Relaxed structures from a DFT study of CH3CH2CH2CH3 adsorbed on Si-terminated NbSi2(10-12)

They can include metastable forms and reference structures, such as a clean host or a free molecule. Learned potentials proposed many of the starting structures, and made any amorphous part.

A slab (C4H10Nb27Si60), relaxed in rev-vdW-DF2 with the first 45 atoms held:
101
Lattice="14.3393 0 0 -4.658 10.7008 0 0 0 25" pbc="T T F"
Si 10.837 1.617 6
Si 6.56 2.243 6.037
Si -0.275 5.184 6
Si 9.787 5.81 6.037
Si 2.952 8.751 6
Si -1.325 9.377 6.037
Si 13.782 0.504 6.487
Si 2.67 4.071 6.487
Si 5.897 7.638 6.487
Nb 8.364 0.541 6.881
Si 4.105 1.081 6.863
Nb 11.592 4.108 6.881
Si 7.332 4.648 6.863
Nb 0.479 7.674 6.881
Si 10.559 8.215 6.863
Nb 0.284 2.986 7.313
Nb 3.511 6.553 7.313
Nb 6.738 10.12 7.313
Nb 1.702 0.082 7.744
Nb 4.929 3.648 7.744
Nb 8.156 7.215 7.744
Si 9.119 3.031 7.763
Si -1.993 6.598 7.763
Si 1.234 10.165 7.763
Si 12.238 1.901 8.138
Si 1.126 5.468 8.138
Si 4.353 9.035 8.138
Si 6.803 2.023 8.588
Si 2.526 2.649 8.626
Si 10.03 5.59 8.588
Si 5.753 6.216 8.626
Si -1.082 9.157 8.588
Si 8.981 9.783 8.626
Si 9.748 0.911 9.076
Si -1.364 4.478 9.076
Si 1.863 8.045 9.076
Nb 4.331 0.947 9.47
Si 0.071 1.487 9.451
Nb 7.558 4.514 9.47
Si 3.298 5.054 9.451
Nb 10.785 8.081 9.47
Si 6.525 8.621 9.451
Nb 10.589 3.393 9.901
Nb -0.523 6.96 9.901
Nb 2.704 10.526 9.901
Nb 12.006 0.493 10.305
Si 5.085 3.424 10.324
Nb 0.894 4.061 10.31
Si 8.312 6.991 10.323
Nb 4.121 7.627 10.31
Si -2.8 10.558 10.324
Si 8.22 2.304 10.713
Si 11.448 5.87 10.712
Si 0.336 9.438 10.712
Si 12.836 3.067 11.179
Si 1.723 6.637 11.182
Si 4.95 10.203 11.176
Si 2.725 2.43 11.256
Si 5.953 5.998 11.257
Si 9.18 9.565 11.257
Si 5.709 1.325 11.71
Si 8.935 4.892 11.71
Si -2.178 8.46 11.711
Nb 0.309 1.383 12.037
Nb 3.537 4.951 12.035
Nb 6.764 8.517 12.034
Si 10.462 1.901 12.217
Si -0.65 5.468 12.216
Si 2.576 9.035 12.215
Nb 3.357 0.204 12.41
Nb 6.584 3.771 12.411
Nb 9.811 7.337 12.41
Si 12.265 0.231 12.935
Nb 7.968 0.886 12.866
Si 1.155 3.795 12.945
Nb 11.194 4.454 12.867
Si 4.382 7.361 12.947
Nb 0.081 8.021 12.867
Si 4.204 2.637 13.207
Si 7.431 6.206 13.21
Si -3.682 9.771 13.211
Si 12.823 2.612 13.574
Si 8.919 3.3 13.608
Si 1.7 6.169 13.577
Si -2.193 6.863 13.607
Si 4.934 9.738 13.567
Si 1.035 10.431 13.607
H 11.063 1.168 15.738
H 7.938 9.849 15.912
H 8.545 0.979 16.224
H 13.454 0.647 16.333
H 5.407 9.667 16.398
C 7.978 10.677 16.64
C 11.299 0.708 16.718
C 5.481 10.501 17.124
C 8.804 0.534 17.199
H 11.371 1.548 17.431
H 3.324 10.562 17.485
H 8.251 10.245 17.615
H 8.843 1.353 17.934
H 5.708 10.028 18.096

A slab (C4H10Nb27Si60), relaxed in rev-vdW-DF2 with the first 45 atoms held:
101
Lattice="14.3393 0 0 -4.658 10.7008 0 0 0 25" pbc="T T F"
Si 10.837 1.617 6
Si 6.56 2.243 6.037
Si -0.275 5.184 6
Si 9.787 5.81 6.037
Si 2.952 8.751 6
Si -1.325 9.377 6.037
Si 13.782 0.504 6.487
Si 2.67 4.071 6.487
Si 5.897 7.638 6.487
Nb 8.364 0.541 6.881
Si 4.105 1.081 6.863
Nb 11.592 4.108 6.881
Si 7.332 4.648 6.863
Nb 0.479 7.674 6.881
Si 10.559 8.215 6.863
Nb 0.284 2.986 7.313
Nb 3.511 6.553 7.313
Nb 6.738 10.12 7.313
Nb 1.702 0.082 7.744
Nb 4.929 3.648 7.744
Nb 8.156 7.215 7.744
Si 9.119 3.031 7.763
Si -1.993 6.598 7.763
Si 1.234 10.165 7.763
Si 12.238 1.901 8.138
Si 1.126 5.468 8.138
Si 4.353 9.035 8.138
Si 6.803 2.023 8.588
Si 2.526 2.649 8.626
Si 10.03 5.59 8.588
Si 5.753 6.216 8.626
Si -1.082 9.157 8.588
Si 8.981 9.783 8.626
Si 9.748 0.911 9.076
Si -1.364 4.478 9.076
Si 1.863 8.045 9.076
Nb 4.331 0.947 9.47
Si 0.071 1.487 9.451
Nb 7.558 4.514 9.47
Si 3.298 5.054 9.451
Nb 10.785 8.081 9.47
Si 6.525 8.621 9.451
Nb 10.589 3.393 9.901
Nb -0.523 6.96 9.901
Nb 2.704 10.526 9.901
Nb 12.006 0.494 10.309
Si 5.085 3.424 10.324
Nb 0.893 4.061 10.31
Si 8.312 6.991 10.324
Nb 4.121 7.628 10.307
Si -2.8 10.558 10.323
Si 8.22 2.304 10.713
Si 11.448 5.871 10.712
Si 0.335 9.438 10.712
Si 12.835 3.07 11.182
Si 1.723 6.637 11.181
Si 4.95 10.203 11.181
Si 2.724 2.429 11.251
Si 5.952 5.998 11.257
Si 9.18 9.565 11.256
Si 5.708 1.325 11.711
Si 8.936 4.891 11.709
Si -2.176 8.459 11.71
Nb 0.31 1.384 12.035
Nb 3.536 4.95 12.034
Nb 6.764 8.518 12.035
Si 10.461 1.902 12.216
Si -0.649 5.468 12.215
Si 2.577 9.034 12.218
Nb 3.357 0.204 12.41
Nb 6.584 3.772 12.411
Nb 9.812 7.338 12.409
Si 12.267 0.228 12.945
Nb 7.967 0.886 12.867
Si 1.158 3.791 12.947
Nb 11.193 4.454 12.867
Si 4.38 7.36 12.939
Nb 0.082 8.021 12.867
Si 4.193 2.639 13.203
Si 7.435 6.208 13.204
Si -3.681 9.771 13.207
Si 12.812 2.602 13.577
Si 8.92 3.297 13.606
Si 1.696 6.165 13.575
Si -2.192 6.863 13.606
Si 4.93 9.736 13.576
Si 1.034 10.431 13.609
H 6.118 4.215 15.706
H 3.739 5.097 15.698
H 5.587 6.756 15.751
H 3.21 7.653 15.923
H 5 3.083 16.5
C 5.444 4.088 16.57
C 4.38 5.181 16.598
C 4.971 6.589 16.656
C 3.912 7.684 16.773
H 4.362 8.688 16.796
H 6.068 4.119 17.478
H 3.709 5.03 17.462
H 5.67 6.655 17.509
H 3.317 7.561 17.692

A slab (C4H10Nb27Si60), relaxed in rev-vdW-DF2 with the first 45 atoms held:
101
Lattice="14.3393 0 0 -4.658 10.7008 0 0 0 25" pbc="T T F"
Si 10.837 1.617 6
Si 6.56 2.243 6.037
Si -0.275 5.184 6
Si 9.787 5.81 6.037
Si 2.952 8.751 6
Si -1.325 9.377 6.037
Si 13.782 0.504 6.487
Si 2.67 4.071 6.487
Si 5.897 7.638 6.487
Nb 8.364 0.541 6.881
Si 4.105 1.081 6.863
Nb 11.592 4.108 6.881
Si 7.332 4.648 6.863
Nb 0.479 7.674 6.881
Si 10.559 8.215 6.863
Nb 0.284 2.986 7.313
Nb 3.511 6.553 7.313
Nb 6.738 10.12 7.313
Nb 1.702 0.082 7.744
Nb 4.929 3.648 7.744
Nb 8.156 7.215 7.744
Si 9.119 3.031 7.763
Si -1.993 6.598 7.763
Si 1.234 10.165 7.763
Si 12.238 1.901 8.138
Si 1.126 5.468 8.138
Si 4.353 9.035 8.138
Si 6.803 2.023 8.588
Si 2.526 2.649 8.626
Si 10.03 5.59 8.588
Si 5.753 6.216 8.626
Si -1.082 9.157 8.588
Si 8.981 9.783 8.626
Si 9.748 0.911 9.076
Si -1.364 4.478 9.076
Si 1.863 8.045 9.076
Nb 4.331 0.947 9.47
Si 0.071 1.487 9.451
Nb 7.558 4.514 9.47
Si 3.298 5.054 9.451
Nb 10.785 8.081 9.47
Si 6.525 8.621 9.451
Nb 10.589 3.393 9.901
Nb -0.523 6.96 9.901
Nb 2.704 10.526 9.901
Nb 12.006 0.494 10.311
Si 5.085 3.424 10.323
Nb 0.894 4.061 10.31
Si 8.313 6.991 10.323
Nb 4.12 7.628 10.308
Si -2.8 10.559 10.323
Si 8.221 2.303 10.712
Si 11.448 5.87 10.712
Si 0.336 9.438 10.712
Si 12.835 3.07 11.183
Si 1.723 6.636 11.181
Si 4.95 10.203 11.181
Si 2.725 2.432 11.258
Si 5.95 5.997 11.253
Si 9.178 9.565 11.255
Si 5.708 1.325 11.71
Si 8.937 4.891 11.709
Si -2.175 8.458 11.708
Nb 0.309 1.384 12.036
Nb 3.537 4.952 12.035
Nb 6.763 8.517 12.034
Si 10.461 1.903 12.218
Si -0.651 5.47 12.218
Si 2.577 9.036 12.215
Nb 3.358 0.204 12.41
Nb 6.585 3.771 12.408
Nb 9.812 7.338 12.407
Si 12.265 0.225 12.948
Nb 7.966 0.887 12.867
Si 1.153 3.799 12.945
Nb 11.193 4.455 12.868
Si 4.381 7.365 12.941
Nb 0.082 8.022 12.868
Si 4.207 2.639 13.208
Si 7.43 6.205 13.2
Si -3.678 9.774 13.201
Si 12.811 2.601 13.578
Si 8.918 3.299 13.609
Si 1.711 6.178 13.578
Si -2.194 6.867 13.608
Si 4.931 9.741 13.576
Si 1.035 10.432 13.607
H 6.682 8.605 15.664
H 9.232 8.534 15.842
H 5.295 6.491 15.863
H 7.854 6.427 16.087
H 4.399 7.905 16.47
C 5.282 7.27 16.644
C 6.576 8.078 16.633
C 9.116 8.029 16.815
C 7.822 7.222 16.858
H 10.001 7.392 16.965
H 6.532 8.871 17.401
H 5.141 6.761 17.61
H 9.125 8.808 17.594
H 7.734 6.697 17.826

A slab (C4H10Nb27Si60), relaxed in rev-vdW-DF2 with the first 45 atoms held:
101
Lattice="14.3393 0 0 -4.658 10.7008 0 0 0 25" pbc="T T F"
Si 10.837 1.617 6
Si 6.56 2.243 6.037
Si -0.275 5.184 6
Si 9.787 5.81 6.037
Si 2.952 8.751 6
Si -1.325 9.377 6.037
Si 13.782 0.504 6.487
Si 2.67 4.071 6.487
Si 5.897 7.638 6.487
Nb 8.364 0.541 6.881
Si 4.105 1.081 6.863
Nb 11.592 4.108 6.881
Si 7.332 4.648 6.863
Nb 0.479 7.674 6.881
Si 10.559 8.215 6.863
Nb 0.284 2.986 7.313
Nb 3.511 6.553 7.313
Nb 6.738 10.12 7.313
Nb 1.702 0.082 7.744
Nb 4.929 3.648 7.744
Nb 8.156 7.215 7.744
Si 9.119 3.031 7.763
Si -1.993 6.598 7.763
Si 1.234 10.165 7.763
Si 12.238 1.901 8.138
Si 1.126 5.468 8.138
Si 4.353 9.035 8.138
Si 6.803 2.023 8.588
Si 2.526 2.649 8.626
Si 10.03 5.59 8.588
Si 5.753 6.216 8.626
Si -1.082 9.157 8.588
Si 8.981 9.783 8.626
Si 9.748 0.911 9.076
Si -1.364 4.478 9.076
Si 1.863 8.045 9.076
Nb 4.331 0.947 9.47
Si 0.071 1.487 9.451
Nb 7.558 4.514 9.47
Si 3.298 5.054 9.451
Nb 10.785 8.081 9.47
Si 6.525 8.621 9.451
Nb 10.589 3.393 9.901
Nb -0.523 6.96 9.901
Nb 2.704 10.526 9.901
Nb 12.006 0.494 10.311
Si 5.085 3.424 10.323
Nb 0.894 4.061 10.308
Si 8.312 6.992 10.324
Nb 4.121 7.628 10.31
Si -2.8 10.558 10.323
Si 8.222 2.304 10.712
Si 11.448 5.871 10.712
Si 0.336 9.437 10.711
Si 12.835 3.07 11.18
Si 1.723 6.635 11.178
Si 4.95 10.204 11.183
Si 2.724 2.432 11.258
Si 5.952 5.998 11.257
Si 9.181 9.565 11.257
Si 5.712 1.323 11.706
Si 8.936 4.893 11.71
Si -2.177 8.459 11.71
Nb 0.31 1.385 12.033
Nb 3.536 4.951 12.035
Nb 6.764 8.518 12.036
Si 10.463 1.901 12.216
Si -0.651 5.469 12.217
Si 2.576 9.036 12.217
Nb 3.359 0.203 12.407
Nb 6.585 3.771 12.409
Nb 9.812 7.338 12.41
Si 12.272 0.229 12.948
Nb 7.967 0.887 12.867
Si 1.152 3.797 12.942
Nb 11.194 4.455 12.867
Si 4.38 7.362 12.947
Nb 0.081 8.021 12.867
Si 4.213 2.636 13.201
Si 7.43 6.205 13.208
Si -3.68 9.774 13.209
Si 12.818 2.607 13.575
Si 8.921 3.297 13.606
Si 1.71 6.181 13.572
Si -2.193 6.865 13.608
Si 4.927 9.736 13.578
Si 1.032 10.434 13.608
H 2.352 2.277 15.558
H 3.352 4.651 15.807
H -0.113 1.809 15.969
H 0.856 4.203 16.092
H 0.913 0.43 16.424
C 1.904 2.376 16.565
C 0.676 1.477 16.667
C 1.599 3.849 16.832
C 2.844 4.733 16.782
H 2.599 5.794 16.946
H 2.679 2.029 17.272
H 3.572 4.434 17.552
H 0.246 1.502 17.681
H 1.11 3.95 17.818

A slab (C4H10Nb27Si60), relaxed in rev-vdW-DF2 with the first 45 atoms held:
101
Lattice="14.3393 0 0 -4.658 10.7008 0 0 0 25" pbc="T T F"
Si 10.837 1.617 6
Si 6.56 2.243 6.037
Si -0.275 5.184 6
Si 9.787 5.81 6.037
Si 2.952 8.751 6
Si -1.325 9.377 6.037
Si 13.782 0.504 6.487
Si 2.67 4.071 6.487
Si 5.897 7.638 6.487
Nb 8.364 0.541 6.881
Si 4.105 1.081 6.863
Nb 11.592 4.108 6.881
Si 7.332 4.648 6.863
Nb 0.479 7.674 6.881
Si 10.559 8.215 6.863
Nb 0.284 2.986 7.313
Nb 3.511 6.553 7.313
Nb 6.738 10.12 7.313
Nb 1.702 0.082 7.744
Nb 4.929 3.648 7.744
Nb 8.156 7.215 7.744
Si 9.119 3.031 7.763
Si -1.993 6.598 7.763
Si 1.234 10.165 7.763
Si 12.238 1.901 8.138
Si 1.126 5.468 8.138
Si 4.353 9.035 8.138
Si 6.803 2.023 8.588
Si 2.526 2.649 8.626
Si 10.03 5.59 8.588
Si 5.753 6.216 8.626
Si -1.082 9.157 8.588
Si 8.981 9.783 8.626
Si 9.748 0.911 9.076
Si -1.364 4.478 9.076
Si 1.863 8.045 9.076
Nb 4.331 0.947 9.47
Si 0.071 1.487 9.451
Nb 7.558 4.514 9.47
Si 3.298 5.054 9.451
Nb 10.785 8.081 9.47
Si 6.525 8.621 9.451
Nb 10.589 3.393 9.901
Nb -0.523 6.96 9.901
Nb 2.704 10.526 9.901
Nb 12.005 0.494 10.31
Si 5.085 3.424 10.323
Nb 0.893 4.061 10.306
Si 8.311 6.991 10.323
Nb 4.121 7.628 10.31
Si -2.798 10.558 10.324
Si 8.221 2.304 10.712
Si 11.448 5.87 10.712
Si 0.336 9.438 10.713
Si 12.834 3.069 11.182
Si 1.722 6.636 11.184
Si 9.176 9.562 11.249
Si 4.95 10.204 11.182
Si 2.725 2.431 11.257
Si 5.952 5.998 11.258
Si 5.708 1.325 11.71
Si 8.936 4.892 11.71
Si -2.175 8.457 11.709
Nb 0.309 1.384 12.032
Nb 3.535 4.95 12.036
Nb 6.764 8.518 12.036
Si 10.463 1.901 12.217
Si -0.652 5.47 12.214
Si 2.576 9.036 12.216
Nb 3.356 0.204 12.412
Nb 6.585 3.771 12.409
Nb 9.811 7.338 12.408
Si 12.27 0.23 12.947
Nb 7.966 0.887 12.867
Si 1.146 3.795 12.938
Nb 11.194 4.454 12.868
Si 4.38 7.361 12.946
Nb 0.081 8.02 12.868
Si 4.207 2.64 13.205
Si 7.433 6.205 13.207
Si -3.689 9.775 13.193
Si 12.821 2.608 13.58
Si 8.92 3.297 13.606
Si 1.696 6.162 13.58
Si -2.193 6.864 13.608
Si 4.928 9.736 13.577
Si 1.034 10.431 13.607
H 2.181 2.984 15.648
H 2.894 0.488 15.72
H 0.495 1.077 15.79
H -3.422 9.296 16.142
C 1.553 2.816 16.539
H 0.679 3.482 16.465
C 1.146 1.349 16.645
C 2.341 0.398 16.676
H -1.839 8.975 16.878
C -2.711 9.644 16.91
H 2.142 3.128 17.416
H 3.049 0.725 17.459
H 0.532 1.197 17.551
H -3.2 9.52 17.889
